Relaxed structures from a DFT study of an O vacancy near the interface of amorphous SiO2 on amorphous InGaZnO4 (model 2)

They can include metastable forms and reference structures, such as a clean host or a free molecule. Learned potentials proposed many of the starting structures, and made any amorphous part.

A periodic cell (Ga40In40O299Si70Zn40), relaxed in HSE06:
489
Lattice="11 11 0 -11 11 0 0 0 26.7144" pbc="T T T"
In -2.668 16.671 0.041
In -2.651 5.689 0.05
In 0.004 9.03 0.067
O -7.463 9.069 0.125
O 3.545 9.058 0.139
O -4.052 12.39 0.138
O 6.948 12.402 0.14
In 0.003 20.039 0.086
Zn -1.986 12.133 0.199
Zn 9.011 12.141 0.21
O -3.775 3.895 0.535
O -3.783 14.883 0.533
Zn -0.294 3.505 0.616
Zn -0.296 14.503 0.619
O -4.284 6.861 0.719
O 6.723 6.862 0.742
O -4.177 9.428 0.904
O 6.835 9.435 0.913
Zn 5.879 11.088 0.944
O -1.242 10.542 0.97
O 9.754 10.554 0.991
Zn -5.122 11.085 0.951
Ga -8.452 10.536 1.108
Ga 2.548 10.532 1.102
Zn 2.694 7.571 1.233
Zn 2.691 18.577 1.232
O -1.215 7.847 1.336
O -1.204 18.866 1.366
Zn 2.333 2.575 1.728
O 3.991 6.256 1.719
O -1.506 13.382 1.74
Zn 2.335 13.582 1.73
O 3.989 17.268 1.721
O -1.501 2.389 1.75
O 1.468 9.18 1.807
O -6.768 11.024 1.813
O 4.232 11.028 1.803
O 1.482 20.179 1.819
O 0.982 4.074 2.024
O 0.974 15.07 2.031
O -1.952 16.325 2.045
O -1.941 5.32 2.056
O -9.359 11.86 2.163
O 1.632 11.863 2.15
Zn -0.269 6.529 2.325
In -2.48 9.231 2.255
In 8.523 9.235 2.28
Zn -0.265 17.524 2.325
Zn -0.431 0.75 2.429
Zn -0.448 11.751 2.427
In -3.097 3.423 2.594
In -5.245 6.656 2.591
In 5.751 6.65 2.604
In -3.096 14.417 2.592
O 1.515 6.829 2.927
O 1.517 17.833 2.934
O -7.496 14.34 2.986
O 3.505 14.35 2.988
In 2.872 5.268 3.206
In 2.878 16.279 3.22
O -3.515 7.633 3.431
O -4.392 13.022 3.41
O 6.608 13.026 3.407
O 7.473 7.639 3.462
Ga -6.443 10.272 3.491
Ga 4.562 10.269 3.482
O -2.077 10.837 3.5
O 8.937 10.817 3.547
O -4.233 5.07 3.638
Ga 1.647 8.582 3.627
Ga 1.651 19.584 3.644
O 3.541 8.761 3.717
O -4.227 16.07 3.654
In 0.088 3.628 3.828
Ga -2.491 5.978 3.799
O -7.457 8.767 3.761
O -4.645 10.188 3.767
O 6.361 10.204 3.765
In 0.11 14.613 3.847
Ga -2.49 16.981 3.791
Zn -6.196 13.399 4.025
Zn 4.803 13.406 4.024
O 0.161 1.652 4.223
Zn 1.912 11.811 4.238
O 0.162 12.635 4.244
Zn -9.081 11.832 4.285
O -1.843 4.046 4.379
O 4.455 6.263 4.435
O -0.904 6.68 4.4
Ga -3.64 11.653 4.429
Ga 7.37 11.666 4.425
O -1.833 15.048 4.358
O 4.451 17.269 4.44
O -0.908 17.693 4.386
O -7.131 11.622 4.542
O 3.855 11.628 4.511
O 0.918 10 4.606
O 0.924 21.006 4.621
O 1.548 4.661 5.083
Zn -4.108 8.668 5.098
Zn 6.881 8.684 5.11
Zn -0.935 11.048 5.131
Zn 10.107 11.12 5.145
O 1.565 15.654 5.091
Ga -5.247 16.139 5.34
Ga 5.752 16.145 5.324
Ga -7.271 7.722 5.497
Ga 3.725 7.716 5.463
O 1.803 7.776 5.526
O 1.795 18.766 5.535
O -2.37 12.332 5.647
O -6.428 14.665 5.58
O 4.575 14.666 5.603
O 8.626 12.335 5.656
O 5.037 9.015 5.949
O -5.929 8.991 6.002
O -2.601 9.528 5.976
Ga 2.782 3.638 6.126
In 0.271 6.338 6.104
O -4.349 6.715 6.116
O 8.297 9.545 6.114
In 0.261 17.365 6.093
O 6.636 6.689 6.187
Ga 2.784 14.635 6.153
O -4.807 11.907 6.274
O 6.172 11.952 6.277
O -8.669 12.842 6.266
O 2.374 12.824 6.303
In -1.968 3.238 6.396
O -3.933 4.215 6.396
Ga 1.111 9.485 6.444
In -1.975 14.25 6.357
O -3.954 15.194 6.417
In -6.677 11.016 6.55
In 4.311 11.071 6.527
Ga 1.096 20.496 6.465
O -10.981 11.001 6.922
O -0.002 10.971 6.917
O -1.432 5.314 7.084
O 3.95 6.725 7.072
O -1.421 16.334 7.051
O 3.979 17.7 7.083
Ga -3.245 5.789 7.294
O -8.286 9.789 7.254
O 2.705 9.878 7.253
Zn -3.098 11.439 7.302
Zn 7.875 11.376 7.289
Zn -4.824 13.631 7.276
Zn 6.166 13.692 7.266
O -0.114 14.056 7.306
Ga -3.237 16.746 7.347
Ga 0.892 1.524 7.423
O -0.14 3.036 7.42
O -0.098 8.315 7.404
Ga 0.864 12.514 7.359
O -0.136 19.339 7.437
Zn -5.396 7.731 7.534
Zn 5.555 7.777 7.494
Ga -1.916 8.809 7.467
Ga -1.961 19.801 7.576
O 2.842 4.152 7.873
O 2.786 15.123 7.917
O -2.891 13.327 8.136
O 8.063 13.271 8.14
O 1.067 6.109 8.19
O 1.077 17.15 8.185
O -2.778 7.417 8.279
Ga 2.971 5.962 8.399
Ga 2.967 16.956 8.392
O -2.825 18.365 8.358
Zn -0.075 4.553 8.646
O -6.687 11.503 8.607
O 4.322 11.665 8.596
Zn 0.005 15.544 8.553
O -2.52 10.133 8.661
O 8.408 10.105 8.779
Zn 3.239 13.474 8.886
Zn -7.66 13.562 8.87
O -3.852 5.322 9.038
O 5.417 8.851 9.01
O -5.617 13.848 8.992
O 5.421 14.084 8.991
O -5.519 8.716 9.121
O -9.344 12.522 9.097
O 1.474 12.506 9.097
O -3.598 16.03 9.109
Ga 0.659 7.813 9.207
In -7.433 9.63 9.197
In 3.488 9.735 9.185
Ga 0.673 18.877 9.23
O 2.568 7.753 9.589
Zn -5.405 15.607 9.65
O 2.572 18.755 9.607
Ga -2.388 2.716 9.814
Ga -2.346 6.252 9.8
Zn -0.991 10.578 9.788
Ga -2.516 14.056 9.76
Ga -2.226 17.226 9.834
O 4.108 5.731 9.886
O 0.65 9.603 9.945
Ga 5.637 15.668 9.891
O 4.129 16.754 9.863
Zn 9.868 10.574 10.016
O 0.601 20.674 9.982
O -1.559 4.434 10.139
O -1.319 15.5 10.111
O -1.042 1.523 10.228
O -0.72 7.132 10.196
In 7.052 8.976 10.239
In -3.84 9.147 10.212
O -0.704 18.255 10.246
O -1.296 12.536 10.322
In 5.301 12.381 10.369
Ga 0.692 2.027 10.548
In -5.964 12.23 10.505
Ga 0.511 13.022 10.548
O 3.707 13.633 10.813
O 1 3.842 10.872
O -7.358 13.712 10.877
O 1.049 14.753 10.949
O -4.438 11.008 10.999
Ga 3.615 7.106 11.138
O -3.193 7.247 11.13
O 3.452 10.617 11.067
O 7.353 13.164 11.092
O -3.173 18.154 11.133
O -7.362 10.521 11.154
Ga 3.642 18.072 11.205
O 6.097 10.65 11.267
O -3.452 13.719 11.336
O -2.046 9.777 11.37
O 8.714 9.765 11.498
Ga 2.686 3.981 11.696
In -9.403 10.137 11.737
Ga 2.757 14.866 11.678
O 5.942 15.749 11.714
O 5.259 7.86 11.763
In 1.545 10.13 11.783
Zn -0.457 4.692 11.939
In -2.742 11.754 11.935
O -5.827 7.881 12.028
Zn -0.374 15.612 12.036
O 0.972 1.125 12.12
O 0.736 12.04 12.052
In -1.381 7.968 12.225
O 2.968 5.741 12.28
O 2.925 16.647 12.276
In -1.439 18.955 12.285
O 2.597 19.25 12.316
O 2.72 8.366 12.363
In 7.662 11.431 12.382
In 4.499 9.655 12.614
In -4.496 17.354 12.648
In -4.382 6.441 12.71
Zn 6.88 14.381 12.696
O -0.226 6.356 12.792
Ga -4.139 14.766 12.752
O -0.309 17.309 12.849
In -6.745 9.559 13.022
Zn 1.409 7.167 13.248
Zn 1.391 17.991 13.185
O 0.213 20.104 13.235
O 0.272 9.074 13.317
O -5.178 13.426 13.434
O 2.759 14.305 13.428
O 2.487 3.53 13.471
O 6.175 12.781 13.459
O -0.705 3.432 13.597
O -2.98 4.652 13.626
O -0.41 14.334 13.668
O -2.868 7.439 13.775
O -8.636 10.452 13.831
O -2.734 15.429 13.789
O -3.003 18.517 13.776
In 0.937 2.136 13.913
O 2.121 10.811 13.904
O -2.494 11.499 13.897
O 8.869 11.59 13.934
In 1.191 12.908 13.889
O -5.53 10.844 13.971
O 5.488 10.444 14.178
In 3.37 5.169 14.331
In 3.438 16.015 14.29
O -5.756 6.142 14.396
O 5.114 6.369 14.431
Si 1.031 20.817 14.462
Si -1.845 4.029 14.618
Si 0.913 9.965 14.55
Si -5.537 12.331 14.574
Si 5.588 11.954 14.733
Si -1.546 14.859 14.723
O -10.904 11.019 15.036
O -0.168 11.084 15.035
O 2.099 6.639 15.103
Si -1.789 10.818 15.14
O 2.139 17.43 15.087
Si 9.461 10.843 15.195
O -7.03 12.649 15.166
Si -2.907 7.952 15.304
O -1.948 9.223 15.271
O 9.013 9.305 15.336
O 4.174 12.548 15.253
Si -2.916 18.985 15.324
O -2.605 2.921 15.527
O -7.04 8.218 15.466
Si -5.756 7.219 15.63
O -4.49 8.187 15.628
O -1.128 4.981 15.749
Si 5.201 7.342 15.743
O 3.955 8.377 15.717
O -2.17 13.709 15.659
O 1.342 19.82 15.687
O 1.521 2.562 15.779
O 6.552 8.187 15.829
O 1.357 9.043 15.79
O 1.691 13.475 15.757
O -0.925 15.905 15.822
O -4.571 12.553 15.868
O 6.577 12.084 16.016
Si 2.475 18.731 16.002
Si 2.444 7.896 16.087
Si -7.941 13.503 16.15
O 3.784 4.07 16.199
Si 3.203 13.414 16.184
O 3.903 14.989 16.191
O -2.287 17.985 16.401
O -2.44 7.01 16.512
Si -3.119 12.748 16.525
Si 7.96 12.737 16.528
O -2.34 11.342 16.561
O 9.095 11.595 16.568
O -5.956 6.284 16.932
O 4.984 6.316 16.983
Si -1.608 5.759 17.091
Si -1.545 16.729 17.067
Si 4.633 4.812 17.432
Si 4.697 15.782 17.42
O 2.58 18.558 17.585
O 2.436 7.571 17.651
O 3.22 12.943 17.714
O -7.876 12.982 17.662
O -5.032 15.018 17.738
O 6.022 14.99 17.767
O -2.588 15.866 17.945
O -2.551 4.856 18.033
O -3.202 13.289 18.045
O 7.867 13.273 18.047
O -0.459 6.3 18.099
O -0.454 17.274 18.133
O 0.733 0.806 18.423
O 0.777 11.811 18.435
Si -3.576 3.735 18.537
Si -3.623 14.772 18.497
O 3.694 4.807 18.718
O 3.73 15.823 18.682
Si -8.998 12.793 18.795
Si 2.057 12.784 18.816
Si 2.535 7.946 19.215
Si 2.6 18.944 19.157
O 1.387 3.205 19.272
O -1.099 9.803 19.256
O 1.448 14.207 19.271
O -1.134 20.794 19.271
O -7.999 9.481 19.418
O 2.963 9.477 19.472
Si -0.127 11.082 19.581
Si 10.855 11.065 19.577
Si -0.177 6.587 19.681
Si -0.128 17.584 19.691
O 1.163 18.545 19.743
O 1.108 7.545 19.83
O 3.633 7.068 19.986
O -8.114 12.097 19.963
O 2.914 12.095 20.008
O 3.682 18.073 19.961
O -3.723 3.781 20.133
O -3.757 14.859 20.094
Si 3.776 5.485 20.189
Si 3.828 16.49 20.16
O -1.068 1.146 20.375
O 0.067 5.162 20.433
O -1.344 7.456 20.408
O -1.077 12.159 20.351
Si -8.431 10.613 20.503
O 0.139 16.171 20.457
O -1.27 18.454 20.456
Si 1.215 4.032 20.65
Si -1.709 9.024 20.585
O -10.027 10.509 20.621
Si 2.563 10.621 20.553
Si -1.69 20.007 20.619
O 0.966 10.559 20.668
Si 1.278 15.03 20.652
O 5.264 16.296 20.799
O 5.2 5.296 20.858
O -3.297 9.098 20.943
O 2.588 4.807 21.036
O 7.722 9.055 20.984
O 2.659 15.801 21.024
Si 6.478 15.43 21.38
Si -4.543 15.453 21.376
O 0.948 2.921 21.794
O -1.178 10.001 21.825
O 9.841 9.995 21.849
Si -1.594 11.614 21.796
Si 9.405 11.601 21.815
O 1 13.921 21.794
O -7.78 10.462 21.942
O 7.788 11.537 21.93
O -3.21 11.565 21.926
O 3.213 10.458 21.99
O -3.596 5.421 22.215
Si -3.732 10.032 22.226
Si 7.269 10.008 22.246
O -3.611 16.445 22.207
O -5.321 9.894 22.318
O 5.679 9.879 22.331
O -5.134 14.244 22.261
O 5.837 14.251 22.267
O -0.934 12.54 22.934
O -0.958 1.536 22.959
Si -6.589 10.604 22.999
Si 4.422 10.599 23.024
Si 0.461 2.292 23.19
Si 0.483 13.292 23.181
O -2.194 7.39 23.35
O -1.345 4.995 23.403
O -6.154 12.106 23.371
O 4.865 12.1 23.388
O -1.363 15.981 23.402
O -2.182 18.383 23.369
Si -2.72 5.858 23.494
Si -2.732 16.856 23.492
Si -5.706 13.624 23.613
Si 5.289 13.625 23.625
O -3.131 9.721 23.707
O 7.868 9.71 23.731
O -9.616 12.234 24.022
O 1.399 12.239 24.024
O -7.05 14.368 24.183
O 3.94 14.361 24.19
O 0.489 14.493 24.244
O 0.489 3.491 24.254
O 0.959 6.012 24.295
O -7.095 9.896 24.346
O 0.941 17.014 24.299
Si -2.119 8.639 24.377
O 3.927 9.901 24.379
Si -2.113 19.631 24.397
Si -0.205 4.907 24.513
Si -0.218 15.901 24.509
O 3.244 7.347 24.804
O -0.683 9.128 24.845
O -4.557 13.783 24.754
O 6.442 13.801 24.758
O 3.225 18.35 24.8
O -3.45 5.597 24.879
O -3.471 16.592 24.872
O -0.682 20.133 24.864
Si 2.08 6.382 25.397
Si -6.987 8.658 25.361
Si 4.028 8.65 25.378
Si 2.065 17.385 25.399
O -5.408 8.313 25.456
O 5.606 8.306 25.474
Si 1.206 1.281 25.65
Si 3.461 3.525 25.711
Si 1.211 12.282 25.65
Si 3.457 14.531 25.718
O -2.829 8.141 25.777
O -2.817 19.121 25.797
O 2.781 4.971 25.919
O 2.771 15.975 25.918
O -0.786 15.908 26.046
O -0.773 4.919 26.05
O -0.216 1.832 26.185
O 2.367 2.384 26.249
O -0.212 12.831 26.18
O -9.454 10.831 26.265
O 1.555 10.829 26.257
O 2.368 13.387 26.259
Si -4.658 13.848 26.372
Si 6.344 13.863 26.376
Si -4.244 8.211 26.538
O 1.333 7.158 26.596
Si 6.768 8.208 26.558
O 1.324 18.158 26.603
O -6.254 14.149 26.665
O 4.747 14.166 26.671
